Relaxed point defects in MnCo2Sn3 (Cmmm)

Each is one defect in a periodic cell, named by the atoms that it adds and removes. Nearby atoms may have rearranged, and its site needn't be the most stable one. Unless it was free, the lattice is the bulk crystal's, which may come from another functional.

One Mn vacancy (Co16Mn7Sn24, net moment 4 μB), relaxed in r2SCAN:
47
Lattice="-2.7222 4.4536 8.8018 2.7222 -4.4536 8.8018 5.4837 8.9316 0" pbc="T T T"
Sn -0.009 1.48 2.07
Sn 5.457 7.404 2.096
Sn 2.688 2.873 2.199
Sn 2.73 6.048 2.19
Mn 0.028 0.017 4.337
Co 1.35 2.158 4.384
Co 4.072 2.223 4.411
Sn 0.015 4.414 4.371
Mn 2.766 4.486 4.385
Co 4.119 6.629 4.382
Co 6.819 6.684 4.415
Sn 2.76 8.887 4.409
Sn -0.03 1.558 6.583
Sn 2.689 2.906 6.596
Sn 2.72 6.031 6.595
Sn 5.455 7.363 6.586
Co 4.091 -2.192 8.802
Mn 0.014 0.019 8.802
Sn 2.739 0.009 8.802
Mn 5.456 0.008 8.802
Co 1.354 2.188 8.802
Co 4.075 2.243 8.802
Sn 5.562 4.444 8.802
Sn -0.104 4.455 8.802
Mn 2.759 4.487 8.802
Co 4.1 6.624 8.802
Co 1.357 6.66 8.802
Co 6.807 6.739 8.802
Sn 2.731 8.873 8.802
Co 1.36 11.077 8.802
Co 4.104 11.092 8.802
Sn -0.03 1.558 11.021
Sn 2.689 2.906 11.008
Sn 2.72 6.031 11.009
Sn 5.455 7.363 11.018
Co 1.35 2.158 13.219
Co 4.072 2.223 13.192
Sn 0.015 4.414 13.233
Mn 2.766 4.486 13.219
Co 4.119 6.629 13.221
Co 6.819 6.684 13.189
Sn 2.76 8.887 13.194
Mn 0.028 0.017 13.266
Sn 2.688 2.873 15.404
Sn 2.73 6.048 15.413
Sn -0.009 1.48 15.533
Sn 5.457 7.404 15.508

One Co vacancy (Co15Mn8Sn24, net moment 1 μB), relaxed in r2SCAN:
47
Lattice="-2.7222 4.4536 8.8018 2.7222 -4.4536 8.8018 5.4837 8.9316 0" pbc="T T T"
Sn -0.009 1.586 2.193
Sn 2.708 2.918 2.214
Sn 2.698 6.084 2.17
Sn 5.442 7.372 2.206
Mn 0.028 0.038 4.398
Co 1.359 2.195 4.388
Co 4.081 2.242 4.426
Sn 0.021 4.443 4.409
Mn 2.772 4.507 4.393
Co 4.124 6.644 4.405
Co 6.825 6.707 4.409
Sn 2.767 8.905 4.407
Sn -0.014 1.586 6.595
Sn 2.707 2.894 6.614
Sn 2.746 6.047 6.584
Sn 5.464 7.381 6.604
Co 1.36 -2.202 8.802
Mn 0.06 0.043 8.802
Sn 2.8 0.038 8.802
Co 1.366 2.179 8.802
Co 6.817 2.217 8.802
Sn 0.028 4.429 8.802
Sn 5.536 4.441 8.802
Mn -2.665 4.484 8.802
Mn 2.768 4.511 8.802
Co -1.329 6.612 8.802
Co 4.138 6.607 8.802
Co 1.369 6.689 8.802
Mn 0.067 8.939 8.802
Sn 2.777 8.902 8.802
Co 4.097 11.147 8.802
Sn -0.014 1.586 11.009
Sn 2.707 2.894 10.989
Sn 2.746 6.047 11.02
Sn 5.464 7.381 11
Mn 0.028 0.038 13.206
Co 1.359 2.195 13.215
Co 4.081 2.242 13.178
Sn 0.021 4.443 13.195
Mn 2.772 4.507 13.211
Co 4.124 6.644 13.199
Co 6.825 6.707 13.194
Sn 2.767 8.905 13.197
Sn -0.009 1.586 15.41
Sn 2.708 2.918 15.39
Sn 2.698 6.084 15.434
Sn 5.442 7.372 15.398

One Sn vacancy (Co16Mn8Sn23, net moment 1.7 μB), relaxed in r2SCAN:
47
Lattice="-2.7222 4.4536 8.8018 2.7222 -4.4536 8.8018 5.4837 8.9316 0" pbc="T T T"
Mn 0.024 0.055 0.102
Sn 2.585 2.815 2.185
Sn 2.77 6.047 2.202
Mn -0.02 1.651 2.258
Sn 5.461 7.585 2.368
Sn 2.622 -0.019 4.38
Co 1.332 2.208 4.405
Co 4.052 2.213 4.403
Mn 2.766 4.471 4.392
Co 4.085 6.617 4.409
Sn 2.896 8.927 4.372
Sn -0.017 1.5 6.515
Sn 5.456 7.405 6.5
Sn 2.685 2.885 6.613
Sn 2.729 6.049 6.599
Mn 0.027 0.017 8.751
Co 1.354 2.167 8.803
Co 4.081 2.235 8.815
Sn 0.007 4.44 8.805
Mn 2.768 4.505 8.803
Sn 5.492 4.454 8.813
Co 4.124 6.645 8.793
Co 1.357 6.694 8.804
Co 6.819 6.691 8.765
Mn 0.047 8.946 8.814
Sn 2.758 8.91 8.837
Co 1.404 11.104 8.821
Co 4.087 11.154 8.813
Sn 2.742 -0.045 8.854
Sn -0.052 1.559 10.991
Sn 2.703 2.908 10.996
Sn 2.727 6.082 11.004
Sn 5.557 7.294 10.996
Sn 2.753 0.003 13.144
Co 1.374 -2.184 13.214
Mn 0.023 0.019 13.198
Co 1.368 2.182 13.183
Co 4.091 2.249 13.189
Mn 2.781 4.503 13.193
Co 4.107 6.642 13.209
Sn 2.747 8.883 13.189
Co 4.119 11.095 13.207
Sn -0.012 1.557 15.418
Sn 2.709 2.919 15.393
Sn 2.73 6.049 15.411
Sn 5.468 7.369 15.424
Co 1.356 2.184 17.55
